Relaxed structures from a DFT study of Hf(NMe2)4 adsorbed on bare TiN(111), ending in Ti

They can include metastable forms and reference structures, such as a clean host or a free molecule. Learned potentials proposed many of the starting structures, and made any amorphous part.

A slab (C8H24HfN61O19Ti76, net moment 12.6 μB), relaxed in r2SCAN+rVV10 with the first 76 atoms held:
189
Lattice="13.0203 0 0 -6.5102 11.2759 0 0 0 32" pbc="T T F"
O 1.713 0.198 5
O 6.853 0.791 5
O 11.992 1.385 5
O 4.112 1.978 5
O 9.251 2.572 5
O 1.371 3.165 5
O 6.51 3.759 5
O -1.371 4.352 5
O 3.769 4.946 5
O 8.909 5.539 5
O 1.028 6.133 5
O 6.168 6.726 5
O -1.713 7.319 5
O 3.426 7.913 5
O -4.454 8.506 5
O 0.685 9.1 5
O 5.825 9.693 5
O -2.056 10.287 5
O 3.084 10.88 5
Ti 3.426 0.396 5.95
Ti 8.566 0.989 5.95
Ti 0.685 1.583 5.95
Ti 5.825 2.176 5.95
Ti 10.964 2.769 5.95
Ti 3.084 3.363 5.95
Ti 8.223 3.957 5.95
Ti 0.343 4.55 5.95
Ti 5.482 5.143 5.95
Ti -2.398 5.737 5.95
Ti 2.741 6.33 5.95
Ti 7.881 6.924 5.95
Ti 0 7.517 5.95
Ti 5.14 8.111 5.95
Ti -2.741 8.704 5.95
Ti 2.398 9.298 5.95
Ti -5.482 9.891 5.95
Ti -0.343 10.485 5.95
Ti 4.797 11.078 5.95
N 0 0 7.17
N 5.14 0.594 7.17
N 10.279 1.187 7.17
N 2.398 1.78 7.17
N 7.538 2.374 7.17
N -0.343 2.967 7.17
N 4.797 3.561 7.17
N 9.937 4.154 7.17
N 2.056 4.748 7.17
N 7.195 5.341 7.17
N -0.685 5.935 7.17
N 4.454 6.528 7.17
N -3.426 7.122 7.17
N 1.713 7.715 7.17
N 6.853 8.309 7.17
N -1.028 8.902 7.17
N 4.112 9.495 7.17
N -3.769 10.089 7.17
N 1.371 10.682 7.17
Ti 1.713 0.198 8.389
Ti 6.853 0.791 8.389
Ti 11.992 1.385 8.389
Ti 4.112 1.978 8.389
Ti 9.251 2.572 8.389
Ti 1.371 3.165 8.389
Ti 6.51 3.759 8.389
Ti -1.371 4.352 8.389
Ti 3.769 4.946 8.389
Ti 8.909 5.539 8.389
Ti 1.028 6.133 8.389
Ti 6.168 6.726 8.389
Ti -1.713 7.319 8.389
Ti 3.426 7.913 8.389
Ti -4.454 8.506 8.389
Ti 0.685 9.1 8.389
Ti 5.825 9.693 8.389
Ti -2.056 10.287 8.389
Ti 3.084 10.88 8.389
N 3.427 0.397 9.622
N 8.569 0.986 9.63
N 0.682 1.581 9.626
N 5.824 2.178 9.623
N 10.963 2.768 9.627
N 3.083 3.363 9.623
N 8.223 3.958 9.624
N 0.342 4.55 9.624
N 5.481 5.148 9.627
N -2.398 5.738 9.624
N 2.743 6.336 9.63
N 7.88 6.926 9.626
N 0.002 7.518 9.627
N 5.137 8.115 9.63
N -2.741 8.705 9.623
N 2.402 9.299 9.63
N -5.488 9.892 9.63
N -0.34 10.484 9.626
N 4.795 11.075 9.63
Ti 13.01 0.01 10.873
Ti 5.141 0.598 10.859
Ti 10.29 1.188 10.872
Ti 2.397 1.78 10.861
Ti 7.538 2.376 10.857
Ti -0.346 2.966 10.867
Ti 4.793 3.565 10.863
Ti 9.936 4.156 10.864
Ti 2.056 4.751 10.857
Ti 7.194 5.345 10.866
Ti -0.685 5.937 10.865
Ti 4.465 6.533 10.871
Ti -3.427 7.124 10.863
Ti 1.706 7.728 10.872
Ti 6.847 8.301 10.871
Ti -1.026 8.903 10.867
Ti 4.11 9.495 10.899
Ti -3.771 10.092 10.857
Ti 1.367 10.675 10.871
N 1.711 0.2 12.072
N 6.851 0.794 12.07
N 11.99 1.387 12.111
N 4.111 1.98 12.078
N 9.25 2.573 12.071
N 1.369 3.166 12.073
N 6.508 3.76 12.073
N -1.371 4.354 12.078
N 3.769 4.948 12.073
N 8.911 5.538 12.076
N 1.027 6.133 12.073
N 6.168 6.728 12.108
N -1.715 7.32 12.079
N 3.427 7.917 12.082
N -4.453 8.508 12.07
N 0.684 9.101 12.108
N 5.821 9.693 12.086
N -2.058 10.288 12.07
N 3.083 10.878 12.085
Ti 3.43 0.391 13.2
Ti 8.555 0.999 13.177
Ti 0.703 1.592 13.203
Ti 5.828 2.18 13.201
Ti 10.956 2.793 13.207
Ti 3.079 3.364 13.2
Ti 8.219 3.954 13.2
Ti 0.348 4.546 13.2
Ti 5.484 5.124 13.207
Ti -2.398 5.737 13.207
Ti 2.738 6.323 13.174
Ti 7.909 6.918 13.2
Ti -0.015 7.5 13.211
Ti -2.741 8.709 13.201
Ti -5.468 9.892 13.176
Ti -0.364 10.499 13.197
Ti 5.135 8.12 13.291
Ti 2.409 9.302 13.288
Ti 4.789 11.062 13.288
N 11.481 0.198 15.494
H 5.576 5.619 15.519
N 5.378 7.745 15.523
H 0.271 7.911 15.511
N 1.958 9.22 15.519
H 0.237 1.376 15.558
H 11.121 2.301 15.556
H 1.855 7.091 15.649
H 9.657 1.289 15.662
H 3.896 6.214 15.66
H -6.005 10.893 15.657
H 7.413 7.145 15.768
Hf 4.1 9.482 15.78
H 0.128 10.295 15.756
H 8.096 0.013 15.861
C 4.929 6.42 15.95
C 1.299 7.986 15.941
H 7.143 8.889 15.861
C -0.171 0.419 15.96
C 10.706 1.348 15.961
C 6.708 7.924 16.121
C 1.177 10.311 16.115
H 5.02 6.283 17.038
H 1.135 7.953 17.029
H -0.108 0.522 17.052
H 10.743 1.466 17.053
H 6.665 7.841 17.217
H 1.138 10.221 17.211
H 3.331 7.717 17.668
N 4.174 9.655 17.847
C 3.645 8.437 18.436
H 11.483 0.211 18.491
C 4.57 10.561 18.897
H 4.389 7.922 19.063
H 2.762 8.63 19.065
H 5.342 10.119 19.545
H 3.721 10.825 19.547

A slab (C8H24HfN61O19Ti76, net moment 12.5 μB), relaxed in r2SCAN+rVV10 with the first 76 atoms held:
189
Lattice="13.0203 0 0 -6.5102 11.2759 0 0 0 32" pbc="T T F"
O 1.713 0.198 5
O 6.853 0.791 5
O 11.992 1.385 5
O 4.112 1.978 5
O 9.251 2.572 5
O 1.371 3.165 5
O 6.51 3.759 5
O -1.371 4.352 5
O 3.769 4.946 5
O 8.909 5.539 5
O 1.028 6.133 5
O 6.168 6.726 5
O -1.713 7.319 5
O 3.426 7.913 5
O -4.454 8.506 5
O 0.685 9.1 5
O 5.825 9.693 5
O -2.056 10.287 5
O 3.084 10.88 5
Ti 3.426 0.396 5.95
Ti 8.566 0.989 5.95
Ti 0.685 1.583 5.95
Ti 5.825 2.176 5.95
Ti 10.964 2.769 5.95
Ti 3.084 3.363 5.95
Ti 8.223 3.957 5.95
Ti 0.343 4.55 5.95
Ti 5.482 5.143 5.95
Ti -2.398 5.737 5.95
Ti 2.741 6.33 5.95
Ti 7.881 6.924 5.95
Ti 0 7.517 5.95
Ti 5.14 8.111 5.95
Ti -2.741 8.704 5.95
Ti 2.398 9.298 5.95
Ti -5.482 9.891 5.95
Ti -0.343 10.485 5.95
Ti 4.797 11.078 5.95
N 0 0 7.17
N 5.14 0.594 7.17
N 10.279 1.187 7.17
N 2.398 1.78 7.17
N 7.538 2.374 7.17
N -0.343 2.967 7.17
N 4.797 3.561 7.17
N 9.937 4.154 7.17
N 2.056 4.748 7.17
N 7.195 5.341 7.17
N -0.685 5.935 7.17
N 4.454 6.528 7.17
N -3.426 7.122 7.17
N 1.713 7.715 7.17
N 6.853 8.309 7.17
N -1.028 8.902 7.17
N 4.112 9.495 7.17
N -3.769 10.089 7.17
N 1.371 10.682 7.17
Ti 1.713 0.198 8.389
Ti 6.853 0.791 8.389
Ti 11.992 1.385 8.389
Ti 4.112 1.978 8.389
Ti 9.251 2.572 8.389
Ti 1.371 3.165 8.389
Ti 6.51 3.759 8.389
Ti -1.371 4.352 8.389
Ti 3.769 4.946 8.389
Ti 8.909 5.539 8.389
Ti 1.028 6.133 8.389
Ti 6.168 6.726 8.389
Ti -1.713 7.319 8.389
Ti 3.426 7.913 8.389
Ti -4.454 8.506 8.389
Ti 0.685 9.1 8.389
Ti 5.825 9.693 8.389
Ti -2.056 10.287 8.389
Ti 3.084 10.88 8.389
N 3.424 0.392 9.625
N 8.566 0.989 9.624
N 0.683 1.579 9.625
N 5.824 2.175 9.622
N 10.962 2.771 9.621
N 3.083 3.366 9.622
N 8.22 3.96 9.627
N 0.343 4.552 9.622
N 5.487 5.146 9.626
N -2.402 5.742 9.625
N 2.741 6.332 9.622
N 7.881 6.928 9.635
N -0.004 7.522 9.627
N 5.145 8.112 9.625
N -2.744 8.704 9.634
N 2.4 9.3 9.623
N -5.48 9.89 9.634
N -0.344 10.482 9.627
N 4.8 11.079 9.627
Ti 5.14 0.59 10.86
Ti 10.278 1.19 10.861
Ti 2.395 1.784 10.854
Ti 7.536 2.373 10.858
Ti -0.346 2.972 10.857
Ti 4.796 3.561 10.859
Ti 9.932 4.154 10.857
Ti 2.055 4.751 10.859
Ti 7.199 5.357 10.881
Ti -0.687 5.941 10.859
Ti 4.457 6.528 10.857
Ti -3.423 7.119 10.88
Ti 1.715 7.719 10.86
Ti 6.847 8.311 10.881
Ti -1.043 8.903 10.883
Ti 4.114 9.502 10.86
Ti -3.766 10.097 10.88
Ti 1.371 10.684 10.861
Ti -6.504 11.267 10.881
N 1.709 0.199 12.096
N 6.854 0.794 12.074
N 11.99 1.387 12.073
N 4.112 1.983 12.064
N 9.251 2.567 12.072
N 1.371 3.172 12.068
N 6.509 3.76 12.072
N -1.371 4.35 12.065
N 3.765 4.946 12.072
N 8.904 5.542 12.1
N 1.029 6.133 12.071
N 6.173 6.725 12.105
N -1.716 7.324 12.106
N 3.423 7.915 12.065
N -4.458 8.508 12.082
N 0.684 9.101 12.074
N 5.829 9.697 12.109
N -2.058 10.285 12.11
N 3.08 10.883 12.075
Ti 3.423 0.416 13.175
Ti 8.566 0.989 13.206
Ti 0.679 1.615 13.195
Ti 5.821 2.18 13.198
Ti 10.967 2.771 13.199
Ti 3.089 3.363 13.199
Ti 8.224 3.927 13.195
Ti 0.34 4.545 13.197
Ti 5.464 5.122 13.205
Ti -2.392 5.722 13.176
Ti 2.74 6.336 13.199
Ti 0.028 7.509 13.202
Ti 5.129 8.105 13.173
Ti 2.399 9.292 13.198
Ti -0.318 10.498 13.204
Ti 4.774 11.094 13.208
Ti 7.889 6.93 13.295
Ti -2.757 8.702 13.284
Ti -5.472 9.892 13.29
H 5.952 5.324 15.548
N 7.696 6.554 15.541
N -2.307 8.776 15.494
H -0.661 10.135 15.528
N -5.768 10.223 15.53
H 5.275 11.029 15.512
H -0.398 7.824 15.56
H 5.357 9.246 15.633
H -2.27 10.903 15.615
H -1.79 6.719 15.678
H 5.631 7.075 15.677
H 0.76 1.07 15.767
H 8.195 4.492 15.788
Hf -4.458 8.52 15.794
H 2.345 0.301 15.893
H 9.57 5.597 15.874
C -1.695 10.03 15.932
C 5.85 10.173 15.939
C 6.325 6.284 15.973
C -1.428 7.706 15.968
C 1.29 0.169 16.134
C 8.517 5.492 16.139
H -1.573 10.084 17.023
H 5.73 10.286 17.027
H 6.254 6.149 17.063
H -1.303 7.717 17.06
H 1.178 0.156 17.228
H 8.43 5.491 17.235
H 6.67 8.306 17.694
N -4.252 8.568 17.855
C 7.454 8.417 18.454
H -2.265 8.832 18.482
C -3.265 8.717 18.896
H 7.392 7.526 19.099
H 7.175 9.288 19.068
H -3.468 9.598 19.525
H -3.248 7.843 19.567

A slab (C8H24HfN61O19Ti76, net moment 9.5 μB), relaxed in r2SCAN+rVV10 with the first 76 atoms held:
189
Lattice="13.0203 0 0 -6.5102 11.2759 0 0 0 32" pbc="T T F"
O 1.713 0.198 5
O 6.853 0.791 5
O 11.992 1.385 5
O 4.112 1.978 5
O 9.251 2.572 5
O 1.371 3.165 5
O 6.51 3.759 5
O -1.371 4.352 5
O 3.769 4.946 5
O 8.909 5.539 5
O 1.028 6.133 5
O 6.168 6.726 5
O -1.713 7.319 5
O 3.426 7.913 5
O -4.454 8.506 5
O 0.685 9.1 5
O 5.825 9.693 5
O -2.056 10.287 5
O 3.084 10.88 5
Ti 3.426 0.396 5.95
Ti 8.566 0.989 5.95
Ti 0.685 1.583 5.95
Ti 5.825 2.176 5.95
Ti 10.964 2.769 5.95
Ti 3.084 3.363 5.95
Ti 8.223 3.957 5.95
Ti 0.343 4.55 5.95
Ti 5.482 5.143 5.95
Ti -2.398 5.737 5.95
Ti 2.741 6.33 5.95
Ti 7.881 6.924 5.95
Ti 0 7.517 5.95
Ti 5.14 8.111 5.95
Ti -2.741 8.704 5.95
Ti 2.398 9.298 5.95
Ti -5.482 9.891 5.95
Ti -0.343 10.485 5.95
Ti 4.797 11.078 5.95
N 0 0 7.17
N 5.14 0.594 7.17
N 10.279 1.187 7.17
N 2.398 1.78 7.17
N 7.538 2.374 7.17
N -0.343 2.967 7.17
N 4.797 3.561 7.17
N 9.937 4.154 7.17
N 2.056 4.748 7.17
N 7.195 5.341 7.17
N -0.685 5.935 7.17
N 4.454 6.528 7.17
N -3.426 7.122 7.17
N 1.713 7.715 7.17
N 6.853 8.309 7.17
N -1.028 8.902 7.17
N 4.112 9.495 7.17
N -3.769 10.089 7.17
N 1.371 10.682 7.17
Ti 1.713 0.198 8.389
Ti 6.853 0.791 8.389
Ti 11.992 1.385 8.389
Ti 4.112 1.978 8.389
Ti 9.251 2.572 8.389
Ti 1.371 3.165 8.389
Ti 6.51 3.759 8.389
Ti -1.371 4.352 8.389
Ti 3.769 4.946 8.389
Ti 8.909 5.539 8.389
Ti 1.028 6.133 8.389
Ti 6.168 6.726 8.389
Ti -1.713 7.319 8.389
Ti 3.426 7.913 8.389
Ti -4.454 8.506 8.389
Ti 0.685 9.1 8.389
Ti 5.825 9.693 8.389
Ti -2.056 10.287 8.389
Ti 3.084 10.88 8.389
N 3.429 0.4 9.624
N 8.568 0.988 9.625
N 0.688 1.588 9.625
N 5.829 2.176 9.625
N 10.961 2.776 9.629
N 3.082 3.364 9.62
N 8.225 3.96 9.63
N 0.337 4.552 9.624
N 5.487 5.144 9.621
N -2.406 5.736 9.636
N 2.741 6.332 9.624
N 7.879 6.925 9.633
N -0.003 7.517 9.627
N 5.142 8.114 9.628
N -2.745 8.698 9.63
N 2.399 9.3 9.624
N -5.484 9.891 9.625
N -0.344 10.481 9.629
N 4.799 11.078 9.624
Ti 4.781 3.549 10.834
Ti 4.455 6.541 10.848
Ti 0.004 0.013 10.861
Ti 5.145 0.598 10.864
Ti 10.28 1.187 10.862
Ti 2.405 1.793 10.868
Ti 7.55 2.374 10.868
Ti -0.351 2.97 10.854
Ti 9.93 4.155 10.886
Ti 2.051 4.747 10.861
Ti 7.208 5.348 10.879
Ti -0.695 5.934 10.873
Ti -3.441 7.118 10.894
Ti 1.708 7.721 10.858
Ti 6.854 8.312 10.874
Ti -1.034 8.905 10.869
Ti 4.113 9.498 10.87
Ti -3.768 10.087 10.854
Ti 1.37 10.681 10.863
N 6.518 3.748 12.041
N 3.745 4.964 12.037
N 1.72 0.211 12.067
N 6.852 0.793 12.084
N 12.004 1.385 12.073
N 4.118 1.979 12.103
N 9.256 2.571 12.097
N 1.384 3.17 12.091
N -1.367 4.353 12.083
N 8.893 5.548 12.142
N 1.027 6.135 12.07
N 6.151 6.722 12.074
N -1.723 7.317 12.098
N 3.428 7.914 12.07
N -4.465 8.501 12.101
N 0.681 9.102 12.086
N 5.822 9.691 12.081
N -2.056 10.284 12.073
N 3.083 10.878 12.083
Ti 3.427 0.375 13.18
Ti 8.568 0.977 13.2
Ti 0.713 1.604 13.198
Ti 5.851 2.194 13.203
Ti 10.997 2.747 13.177
Ti 0.363 4.552 13.198
Ti 5.466 5.073 13.151
Ti -2.381 5.733 13.237
Ti 2.729 6.349 13.191
Ti 0.011 7.511 13.209
Ti 5.12 8.098 13.228
Ti -2.748 8.715 13.202
Ti 2.398 9.284 13.21
Ti -5.477 9.923 13.181
Ti -0.354 10.493 13.21
Ti 4.805 11.083 13.201
Ti 3.166 3.405 13.275
Ti 8.209 3.957 13.278
Ti 7.788 6.934 13.301
H 3.509 2.318 14.828
N 4.394 4.413 14.966
H 5.382 2.504 15.188
H -3.283 6.059 15.151
C 4.373 3.01 15.297
H -2.188 4.603 15.29
H 5.199 7.312 15.313
H 6.069 8.894 15.4
N 8.741 4.202 15.462
H 3.323 6.192 15.491
N 7.316 7.159 15.613
Hf 6.794 5.071 15.689
C 9.888 5.075 15.66
C 6.036 7.859 15.807
H 9.914 2.486 15.915
C 3.554 5.196 15.908
H 8.172 2.266 16.097
H 2.611 4.691 16.123
C 8.986 2.978 16.245
H -4.714 8.931 16.212
H 4.124 2.814 16.346
H -3.725 7.488 16.348
C 8.284 7.866 16.473
H -2.94 5.325 16.713
H 4.084 5.372 16.858
H 5.753 7.962 16.866
H 6.233 2.146 17.33
H 9.075 3.21 17.315
N 6.338 4.238 17.525
H 8.009 7.787 17.536
C 6.131 2.924 18.089
H 6.443 6.255 18.154
H 5.131 2.826 18.544
C 6.267 5.251 18.564
H 6.862 2.711 18.883
H 5.281 5.276 19.055
H 7.021 5.09 19.348

A slab (C8H24HfN61O19Ti76, net moment 12.6 μB), relaxed in r2SCAN+rVV10 with the first 76 atoms held:
189
Lattice="13.0203 0 0 -6.5102 11.2759 0 0 0 32" pbc="T T F"
O 1.713 0.198 5
O 6.853 0.791 5
O 11.992 1.385 5
O 4.112 1.978 5
O 9.251 2.572 5
O 1.371 3.165 5
O 6.51 3.759 5
O -1.371 4.352 5
O 3.769 4.946 5
O 8.909 5.539 5
O 1.028 6.133 5
O 6.168 6.726 5
O -1.713 7.319 5
O 3.426 7.913 5
O -4.454 8.506 5
O 0.685 9.1 5
O 5.825 9.693 5
O -2.056 10.287 5
O 3.084 10.88 5
Ti 3.426 0.396 5.95
Ti 8.566 0.989 5.95
Ti 0.685 1.583 5.95
Ti 5.825 2.176 5.95
Ti 10.964 2.769 5.95
Ti 3.084 3.363 5.95
Ti 8.223 3.957 5.95
Ti 0.343 4.55 5.95
Ti 5.482 5.143 5.95
Ti -2.398 5.737 5.95
Ti 2.741 6.33 5.95
Ti 7.881 6.924 5.95
Ti 0 7.517 5.95
Ti 5.14 8.111 5.95
Ti -2.741 8.704 5.95
Ti 2.398 9.298 5.95
Ti -5.482 9.891 5.95
Ti -0.343 10.485 5.95
Ti 4.797 11.078 5.95
N 0 0 7.17
N 5.14 0.594 7.17
N 10.279 1.187 7.17
N 2.398 1.78 7.17
N 7.538 2.374 7.17
N -0.343 2.967 7.17
N 4.797 3.561 7.17
N 9.937 4.154 7.17
N 2.056 4.748 7.17
N 7.195 5.341 7.17
N -0.685 5.935 7.17
N 4.454 6.528 7.17
N -3.426 7.122 7.17
N 1.713 7.715 7.17
N 6.853 8.309 7.17
N -1.028 8.902 7.17
N 4.112 9.495 7.17
N -3.769 10.089 7.17
N 1.371 10.682 7.17
Ti 1.713 0.198 8.389
Ti 6.853 0.791 8.389
Ti 11.992 1.385 8.389
Ti 4.112 1.978 8.389
Ti 9.251 2.572 8.389
Ti 1.371 3.165 8.389
Ti 6.51 3.759 8.389
Ti -1.371 4.352 8.389
Ti 3.769 4.946 8.389
Ti 8.909 5.539 8.389
Ti 1.028 6.133 8.389
Ti 6.168 6.726 8.389
Ti -1.713 7.319 8.389
Ti 3.426 7.913 8.389
Ti -4.454 8.506 8.389
Ti 0.685 9.1 8.389
Ti 5.825 9.693 8.389
Ti -2.056 10.287 8.389
Ti 3.084 10.88 8.389
N 3.423 0.401 9.625
N 8.565 0.989 9.622
N 0.686 1.587 9.635
N 5.821 2.18 9.626
N 10.969 2.771 9.625
N 3.081 3.363 9.634
N 8.225 3.958 9.622
N 0.344 4.549 9.634
N 5.481 5.141 9.627
N -2.395 5.738 9.627
N 2.739 6.327 9.625
N 7.881 6.924 9.624
N -0.002 7.513 9.627
N 5.14 8.11 9.621
N -2.743 8.706 9.622
N 2.397 9.299 9.622
N -5.484 9.895 9.627
N -0.343 10.486 9.623
N 4.802 11.08 9.625
Ti 0.006 0.014 10.881
Ti 5.139 0.599 10.858
Ti 10.279 1.186 10.855
Ti 2.401 1.778 10.881
Ti 7.54 2.377 10.86
Ti -0.35 2.97 10.88
Ti 4.783 3.56 10.881
Ti 9.94 4.161 10.861
Ti 2.057 4.756 10.88
Ti 7.198 5.343 10.858
Ti -0.677 5.926 10.883
Ti 4.457 6.528 10.857
Ti -3.427 7.125 10.861
Ti 1.709 7.715 10.858
Ti 6.852 8.309 10.861
Ti -1.032 8.906 10.86
Ti 4.111 9.494 10.857
Ti -3.775 10.091 10.861
Ti 1.37 10.684 10.858
N 1.707 0.203 12.109
N 6.854 0.791 12.072
N 11.994 1.383 12.097
N 4.109 1.986 12.106
N 9.247 2.573 12.065
N 1.371 3.165 12.082
N 6.51 3.76 12.072
N -1.368 4.354 12.109
N 3.769 4.944 12.098
N 8.905 5.542 12.075
N 1.025 6.131 12.106
N 6.172 6.731 12.072
N -1.714 7.321 12.074
N 3.428 7.917 12.064
N -4.455 8.505 12.074
N 0.685 9.104 12.071
N 5.824 9.694 12.072
N -2.057 10.285 12.065
N 3.078 10.88 12.068
Ti 3.436 0.388 13.172
Ti 8.565 0.992 13.2
Ti 5.853 2.17 13.205
Ti 10.95 2.758 13.175
Ti 8.225 3.95 13.198
Ti 5.507 5.16 13.195
Ti -2.422 5.753 13.206
Ti 2.751 6.344 13.175
Ti 7.883 6.925 13.206
Ti -0.008 7.546 13.202
Ti 5.137 8.113 13.199
Ti -2.737 8.706 13.198
Ti 2.405 9.298 13.197
Ti -5.484 9.864 13.206
Ti -0.346 10.479 13.198
Ti 4.774 11.057 13.195
Ti 0.681 1.594 13.292
Ti 3.075 3.37 13.292
Ti 0.352 4.539 13.286
N 0.542 1.18 15.535
H 5.449 2.493 15.526
N 3.51 3.387 15.534
N 0.078 4.898 15.497
H -1.92 5.646 15.542
H -5.675 10.342 15.528
H -1.783 3.87 15.635
H -0.05 7.027 15.555
H 2.336 0.029 15.65
H 4.091 1.337 15.655
H 1.604 6.374 15.664
H 11.716 0.136 15.782
Hf 1.372 3.162 15.794
H 5.049 4.849 15.775
H 11.588 1.894 15.889
C -1.311 4.804 15.946
H 3.405 5.486 15.878
C 4.431 2.332 15.954
C 0.57 6.195 15.962
C -5.224 11.269 15.953
C 12.23 1.049 16.139
C 4.024 4.626 16.133
H 4.593 2.331 17.042
H -1.41 4.887 17.038
H -5.266 11.116 17.042
H 0.506 6.304 17.054
H 12.297 0.972 17.235
H 4.079 4.545 17.229
H 2.52 1.634 17.692
N 1.249 3.323 17.857
C 2.045 2.265 18.454
H 0.036 4.918 18.486
C 0.644 4.116 18.899
H 1.437 1.595 19.082
H 2.856 2.662 19.084
H -0.005 3.506 19.547
H 1.403 4.576 19.551

A slab (C8H24HfN61O19Ti76, net moment 8.2 μB), relaxed in r2SCAN+rVV10 with the first 76 atoms held:
189
Lattice="13.0203 0 0 -6.5102 11.2759 0 0 0 32" pbc="T T F"
O 1.713 0.198 5
O 6.853 0.791 5
O 11.992 1.385 5
O 4.112 1.978 5
O 9.251 2.572 5
O 1.371 3.165 5
O 6.51 3.759 5
O -1.371 4.352 5
O 3.769 4.946 5
O 8.909 5.539 5
O 1.028 6.133 5
O 6.168 6.726 5
O -1.713 7.319 5
O 3.426 7.913 5
O -4.454 8.506 5
O 0.685 9.1 5
O 5.825 9.693 5
O -2.056 10.287 5
O 3.084 10.88 5
Ti 3.426 0.396 5.95
Ti 8.566 0.989 5.95
Ti 0.685 1.583 5.95
Ti 5.825 2.176 5.95
Ti 10.964 2.769 5.95
Ti 3.084 3.363 5.95
Ti 8.223 3.957 5.95
Ti 0.343 4.55 5.95
Ti 5.482 5.143 5.95
Ti -2.398 5.737 5.95
Ti 2.741 6.33 5.95
Ti 7.881 6.924 5.95
Ti 0 7.517 5.95
Ti 5.14 8.111 5.95
Ti -2.741 8.704 5.95
Ti 2.398 9.298 5.95
Ti -5.482 9.891 5.95
Ti -0.343 10.485 5.95
Ti 4.797 11.078 5.95
N 0 0 7.17
N 5.14 0.594 7.17
N 10.279 1.187 7.17
N 2.398 1.78 7.17
N 7.538 2.374 7.17
N -0.343 2.967 7.17
N 4.797 3.561 7.17
N 9.937 4.154 7.17
N 2.056 4.748 7.17
N 7.195 5.341 7.17
N -0.685 5.935 7.17
N 4.454 6.528 7.17
N -3.426 7.122 7.17
N 1.713 7.715 7.17
N 6.853 8.309 7.17
N -1.028 8.902 7.17
N 4.112 9.495 7.17
N -3.769 10.089 7.17
N 1.371 10.682 7.17
Ti 1.713 0.198 8.389
Ti 6.853 0.791 8.389
Ti 11.992 1.385 8.389
Ti 4.112 1.978 8.389
Ti 9.251 2.572 8.389
Ti 1.371 3.165 8.389
Ti 6.51 3.759 8.389
Ti -1.371 4.352 8.389
Ti 3.769 4.946 8.389
Ti 8.909 5.539 8.389
Ti 1.028 6.133 8.389
Ti 6.168 6.726 8.389
Ti -1.713 7.319 8.389
Ti 3.426 7.913 8.389
Ti -4.454 8.506 8.389
Ti 0.685 9.1 8.389
Ti 5.825 9.693 8.389
Ti -2.056 10.287 8.389
Ti 3.084 10.88 8.389
N 3.423 0.398 9.625
N 8.566 0.989 9.629
N 0.685 1.585 9.631
N 5.825 2.176 9.627
N 10.967 2.769 9.631
N 3.084 3.364 9.623
N 8.22 3.958 9.628
N 0.34 4.545 9.628
N 5.481 5.146 9.627
N -2.399 5.733 9.623
N 2.745 6.333 9.624
N 7.875 6.926 9.628
N 0.004 7.513 9.624
N 5.142 8.117 9.627
N -2.74 8.703 9.62
N 2.401 9.299 9.627
N -5.484 9.896 9.63
N -0.343 10.483 9.626
N 4.797 11.082 9.628
Ti 2.046 4.765 10.843
Ti 13.01 0.005 10.88
Ti 5.133 0.591 10.866
Ti 10.273 1.191 10.877
Ti 2.405 1.784 10.873
Ti 7.536 2.374 10.863
Ti -0.35 2.966 10.878
Ti 4.801 3.564 10.856
Ti 9.942 4.15 10.867
Ti 7.185 5.341 10.876
Ti -0.685 5.921 10.87
Ti 4.462 6.542 10.871
Ti -3.429 7.127 10.854
Ti 1.717 7.718 10.867
Ti 6.854 8.327 10.868
Ti -1.03 8.892 10.858
Ti 4.114 9.502 10.864
Ti -3.76 10.082 10.852
Ti 1.369 10.683 10.867
N 1.716 0.204 12.031
N 3.772 4.976 12.048
N 6.849 0.79 12.084
N 12.003 1.388 12.102
N 4.106 1.968 12.075
N 9.252 2.574 12.087
N 1.373 3.171 12.053
N 6.499 3.756 12.088
N -1.366 4.353 12.13
N 8.893 5.543 12.071
N 1.032 6.127 12.083
N 6.16 6.722 12.097
N -1.697 7.303 12.052
N 3.434 7.91 12.085
N -4.463 8.515 12.083
N 0.684 9.102 12.08
N 5.829 9.7 12.09
N -2.063 10.292 12.085
N 3.081 10.879 12.088
Ti 8.568 0.989 13.214
Ti 5.808 2.148 13.178
Ti 10.962 2.754 13.219
Ti 3.099 3.386 13.162
Ti 8.211 3.955 13.189
Ti 0.376 4.545 13.247
Ti -2.431 5.778 13.163
Ti 2.752 6.318 13.218
Ti 7.862 6.929 13.201
Ti 0.004 7.522 13.184
Ti 5.153 8.126 13.2
Ti -2.743 8.701 13.168
Ti 2.405 9.28 13.207
Ti -5.443 9.95 13.245
Ti -0.355 10.477 13.206
Ti 4.797 11.074 13.197
Ti 3.366 0.399 13.269
Ti 0.736 1.573 13.316
Ti 5.443 5.117 13.287
H -3.675 9.947 14.108
C 1.686 0.303 14.962
N 3.804 4.517 15.009
H -2.163 4.204 15.091
H -1.257 2.627 15.246
H 2.514 6.292 15.249
H 5.954 4.72 15.342
H -5.252 10.61 15.33
H 2.728 0.307 15.379
N 0.897 1.402 15.463
H 5.26 3.058 15.524
N -0.052 4.372 15.513
C -1.326 3.669 15.623
Hf 1.838 3.288 15.694
C 5.055 4.123 15.678
C 3.273 5.663 15.77
H -1.068 6.203 15.907
H 4.061 6.327 16.127
H 0.662 6.269 16.181
H 12.267 0.35 16.301
C -0.209 5.624 16.281
C 0.068 1.01 16.61
H -1.693 3.585 16.656
H 2.729 5.323 16.688
H 5.011 4.3 16.759
H 4.295 1.416 16.882
H -0.371 1.881 17.102
H 0.686 0.491 17.349
H -0.386 5.416 17.347
N 2.787 2.762 17.443
C 3.847 1.84 17.783
H 3.473 1.003 18.393
H 4.646 2.327 18.364
H 1.326 3.983 18.353
C 2.163 3.319 18.625
H 2.863 3.922 19.226
H 1.749 2.541 19.284
